Relaxed structures from a DFT study of interstitial H in amorphous InGaZnO4 of low density (5.53 g/cm³)

They can include metastable forms and reference structures, such as a clean host or a free molecule. Learned potentials proposed many of the starting structures, and made any amorphous part.

A periodic cell (24 Ga, 1 H, 24 In, 96 O and 24 Zn atoms, charge -1), relaxed in HSE06:
169
Lattice="13.157 0 0 0 13.157 0 0 0 13.157" pbc="T T T"
O 8.039 12.224 0.018
O 0.265 9.685 0.055
O 10.476 9.757 0.204
Zn 3.641 12.91 0.285
In 4.794 8.531 0.4
Zn 0.414 13.06 0.394
In 8.23 3.308 0.474
O 3.494 1.651 0.623
O 6.702 1.887 0.583
Zn 5.115 2.91 0.567
O 2.585 4.845 0.617
Ga 9.541 13.12 0.689
In 2.203 10.275 0.83
O 10.776 6.806 0.901
In 6.721 6.189 1.049
In 6.299 11.462 0.956
Zn 9.441 8.255 1.079
Ga 12.016 10.226 1.171
O 3.103 8.54 1.506
O 4.082 11.456 1.485
O 5.662 4.498 1.617
In 10.645 4.737 1.634
O 0.662 6.35 1.595
O 12.439 11.973 1.576
Ga 0.151 2.425 1.794
O 11.61 2.876 1.987
O 5.795 7.845 2.16
O 1.079 0.883 2.286
Ga 1.959 5.308 2.344
O 9.807 0.281 2.401
Zn 2.771 1.967 2.411
Zn 12.279 7.202 2.366
O 8.024 6.285 2.603
O 1.428 3.507 2.697
O 9.045 3.671 2.717
O 11.869 9.102 2.66
O 1.421 10.694 2.695
O 6.762 11.066 2.834
O 9.051 8.92 2.872
Zn 10.168 2.079 3.023
O 3.504 5.832 3.23
O 4.249 2.836 3.314
Ga 4.863 4.568 3.261
O 11.571 5.592 3.316
In 3.977 8.027 3.351
Zn 3.71 11.845 3.401
In 0.352 12.371 3.397
In 7.404 8.026 3.696
O 4.989 0.126 3.898
Ga 10.501 9.375 3.917
In 8.194 4.986 4.196
O 1.997 7.987 4.177
Ga 6.55 12.256 4.155
Zn 9.901 12.684 4.192
Ga 1.804 9.828 4.275
O 3.663 10.054 4.289
O 2.203 12.57 4.485
Ga 4.644 1.726 4.743
O 5.956 4.973 4.697
Zn 1.553 3.275 4.841
Ga 12.345 4.829 4.785
O 5.601 8.191 4.847
O 10.11 10.91 4.831
O 12.144 13.045 4.811
O 8.001 13.147 4.792
O 10.205 1.593 4.901
O 1.074 5.223 4.873
O 12.776 3.001 5.087
O 8.33 6.836 5.256
O 0.492 10.426 5.336
O 11.021 8.472 5.446
O 2.892 2.013 5.468
Ga 1.824 6.795 5.554
In 8.32 1.771 5.745
Zn 4.976 9.891 5.727
O 6.151 11.341 5.686
Ga 11.871 1.525 5.793
O 6.02 2.14 5.827
Zn 5.359 6.541 5.769
O 8.288 3.809 5.888
Ga 2.22 0.361 6.018
O 11.527 5.55 6.226
O 3.477 6.517 6.325
Zn 12.691 9.06 6.327
Zn 12.831 11.924 6.32
In 9.984 7.025 6.542
O 0.646 7.564 6.72
Zn 10.074 10.326 6.684
In 6.431 3.913 6.809
O 0.598 0.404 6.878
Zn 7.114 12.325 6.945
O 11.893 10.655 7.448
O 11.282 1.6 7.536
O 8.159 0.833 7.589
O 5.867 5.802 7.572
O 4.406 10.232 7.621
O 3.081 13.101 7.619
In 12.928 5.981 7.78
O 8.512 11.228 7.802
O 6.776 8.456 7.949
O 9.492 8.799 7.853
O 8.879 5.946 8.056
In 3.579 6.036 8.322
Ga 4.327 11.958 8.29
Ga 7.275 6.704 8.418
O 11.311 7.028 8.516
O 5.903 12.869 8.45
O 1.583 5.583 8.572
Zn 9.308 12.832 8.624
Ga 12.067 2.679 8.747
O 6.582 3.039 8.665
Ga 8.073 9.69 8.686
O 0.747 2.551 8.822
Ga 5.195 9.052 8.757
In 1.474 0.648 8.913
O 11.827 4.488 8.87
Ga 6.902 1.232 9.012
Ga 10.32 5.512 9.21
Zn 12.233 11.283 9.233
O 3.86 4.312 9.371
O 3.984 7.835 9.402
Zn 10.594 8.479 9.512
Zn 1.859 3.96 9.56
O 0.618 12.199 9.824
O 10.586 12.226 9.889
O 6.243 9.863 10.043
O 3.772 11.732 10.078
O 9.334 4.179 10.154
O 8.267 0.617 10.272
O 7.168 6.838 10.252
In 5.525 3.626 10.4
O 8.907 9.551 10.447
O 11.473 2.304 10.522
H 9.984 3.553 10.506
O 1.462 9.332 10.549
O 11.742 9.721 10.549
O 2.629 1.299 10.644
O 5.793 1.519 10.639
Zn 4.279 0.374 10.73
O 10.12 6.602 10.905
Ga 2.905 8.249 10.878
Zn 1.956 11.303 10.857
In 10.251 0.816 11.098
Zn 5.073 10.804 11.345
O 1.128 4.046 11.422
In 8.325 5.572 11.49
In 7.327 8.581 11.45
Ga 13.121 8.985 11.538
In 10.203 10.817 11.586
O 2.627 6.635 11.702
O 12.832 7.197 11.775
Zn 12.533 3.18 11.85
O 6.902 4.189 11.892
O 3.682 9.496 12.023
In 7.126 0.69 12.103
O 4.2 3.742 12.09
In 2.354 2.576 12.257
Ga 11.259 6.424 12.318
O 5.328 12.522 12.366
Ga 3.848 5.497 12.579
O 10.792 12.56 12.574
In 0.914 5.765 12.707
O 9.227 1.561 12.814
O 11.956 4.768 12.84
O 5.234 6.657 12.756
O 6.304 9.77 12.847
O 1.945 12.046 12.777
O 8.094 7.318 12.948
O 0.399 1.929 13.114

A periodic cell (24 Ga, 24 In, 96 O and 24 Zn atoms), relaxed in r2SCAN:
168
Lattice="13.157 0 0 0 13.157 0 0 0 13.157" pbc="T T T"
O 10.542 9.837 0.114
O 8.583 4.795 0.239
O 7.968 12.235 0.179
Zn 3.64 12.968 0.343
In 4.866 8.408 0.414
Zn 0.427 13.111 0.356
O 2.661 4.716 0.459
O 3.4 1.714 0.582
O 6.453 1.766 0.613
Zn 4.971 2.941 0.593
In 2.287 10.252 0.728
Ga 9.526 13.124 0.731
O 10.841 6.934 0.929
Zn 9.479 8.39 0.997
In 8.012 2.969 1.078
In 6.962 6.164 1.094
Ga 12.069 10.258 1.108
In 6.272 11.4 1.089
O 0.761 6.364 1.477
O 3.166 8.517 1.517
O 4.092 11.488 1.496
O 12.414 12.03 1.508
In 10.533 4.879 1.57
Ga 0.099 2.5 1.73
O 5.951 4.358 1.655
O 11.541 2.966 1.873
Ga 2.037 5.274 2.183
O 5.855 7.744 2.201
O 1.007 0.942 2.253
Zn 12.373 7.221 2.306
O 9.737 0.384 2.441
Zn 2.694 1.969 2.43
O 11.957 9.131 2.612
O 1.443 10.705 2.574
O 1.396 3.557 2.661
O 8.223 6.354 2.693
O 9.039 3.629 2.775
O 9.094 9.02 2.799
O 6.671 10.856 2.992
Zn 10.344 2.123 3.1
O 3.562 5.779 3.094
O 4.288 2.813 3.166
Ga 4.943 4.548 3.219
O 11.644 5.595 3.215
In 0.342 12.354 3.335
In 3.995 7.99 3.369
Zn 3.695 11.808 3.398
In 7.42 8.187 3.673
O 5.02 0.088 3.843
Ga 10.56 9.396 3.85
O 1.917 7.92 4.045
Ga 1.744 9.767 4.132
Ga 6.521 12.165 4.234
Zn 9.896 12.692 4.176
In 8.18 5.102 4.296
O 3.595 10.025 4.291
O 2.208 12.615 4.391
Ga 4.67 1.718 4.63
Ga 12.287 4.813 4.732
O 5.94 5.017 4.706
O 12.121 13.033 4.747
Zn 1.511 3.28 4.844
O 10.159 10.931 4.769
O 7.99 13.071 4.845
O 10.186 1.61 4.939
O 5.58 8.247 4.86
O 1 5.175 5.019
O 12.717 2.966 5.058
O 0.437 10.446 5.167
O 8.204 6.989 5.317
O 2.916 2.044 5.352
O 10.995 8.508 5.419
Ga 1.741 6.816 5.496
In 8.242 1.782 5.689
O 6.034 2.191 5.71
Zn 4.897 9.899 5.749
Ga 11.88 1.45 5.777
Zn 5.381 6.614 5.801
O 6.052 11.382 5.812
Ga 2.273 0.386 5.932
O 8.277 3.836 5.908
O 11.372 5.593 6.082
O 3.424 6.6 6.233
Zn 12.688 9.104 6.26
Zn 12.895 11.943 6.252
In 9.901 7.091 6.557
Zn 10.186 10.343 6.617
O 0.55 7.567 6.659
O 0.637 0.448 6.774
In 6.385 3.957 6.806
Zn 7.234 12.307 6.963
O 11.989 10.703 7.4
O 3.162 13.141 7.536
O 8.229 0.906 7.599
O 11.252 1.233 7.557
O 5.776 5.854 7.602
In 12.783 5.922 7.648
O 4.363 10.212 7.642
O 8.723 11.303 7.709
O 8.716 5.859 7.935
O 9.661 8.813 7.887
O 6.876 8.523 8.047
In 3.39 6.151 8.239
Ga 4.384 11.963 8.258
Zn 9.756 13.059 8.278
O 11.634 4.205 8.45
Ga 7.21 6.7 8.498
O 5.991 12.805 8.455
O 6.36 2.926 8.604
O 11.15 6.76 8.583
Ga 8.255 9.765 8.614
O 0.702 2.526 8.664
Ga 12.018 2.458 8.717
O 1.371 5.811 8.682
In 1.577 0.693 8.825
Ga 5.229 9.081 8.776
O 3.491 4.234 8.944
Ga 6.97 1.173 9.032
Ga 10.145 5.169 8.983
Zn 12.257 11.377 9.187
Zn 1.566 4.055 9.412
O 3.995 7.832 9.38
Zn 10.635 8.313 9.605
O 0.659 12.304 9.784
O 10.634 12.351 9.832
In 4.755 3.079 9.952
O 3.729 11.747 10.037
O 6.086 9.859 10.173
O 7.139 6.83 10.338
O 8.235 0.666 10.362
O 9.371 4.311 10.361
O 8.84 9.723 10.411
O 11.772 9.764 10.441
O 2.907 1.618 10.455
O 11.671 2.127 10.515
O 1.502 9.388 10.47
O 5.773 1.419 10.637
Zn 4.256 0.255 10.839
Ga 2.919 8.284 10.84
Zn 1.934 11.332 10.817
In 10.148 0.963 11.114
O 10.093 7.106 11.112
O 1.048 4.087 11.325
In 7.342 8.68 11.442
Zn 4.991 10.789 11.441
In 8.53 5.748 11.508
Ga 13.145 9.061 11.453
In 10.244 10.905 11.471
O 2.705 6.634 11.64
O 12.915 7.264 11.702
Zn 12.392 3.286 11.817
O 4.391 3.778 11.921
In 7.084 0.626 12.142
O 3.631 9.463 12.106
In 2.291 2.672 12.228
Ga 11.313 6.611 12.325
O 5.268 12.51 12.391
Ga 3.935 5.492 12.45
O 10.7 12.653 12.541
In 0.944 5.799 12.595
O 1.976 12.126 12.724
O 11.888 4.874 12.793
O 5.369 6.525 12.808
O 6.263 9.787 12.916
O 9.098 1.615 12.962
O 8.081 7.511 13.002
O 0.369 2.002 13.059
O 0.318 9.74 13.133
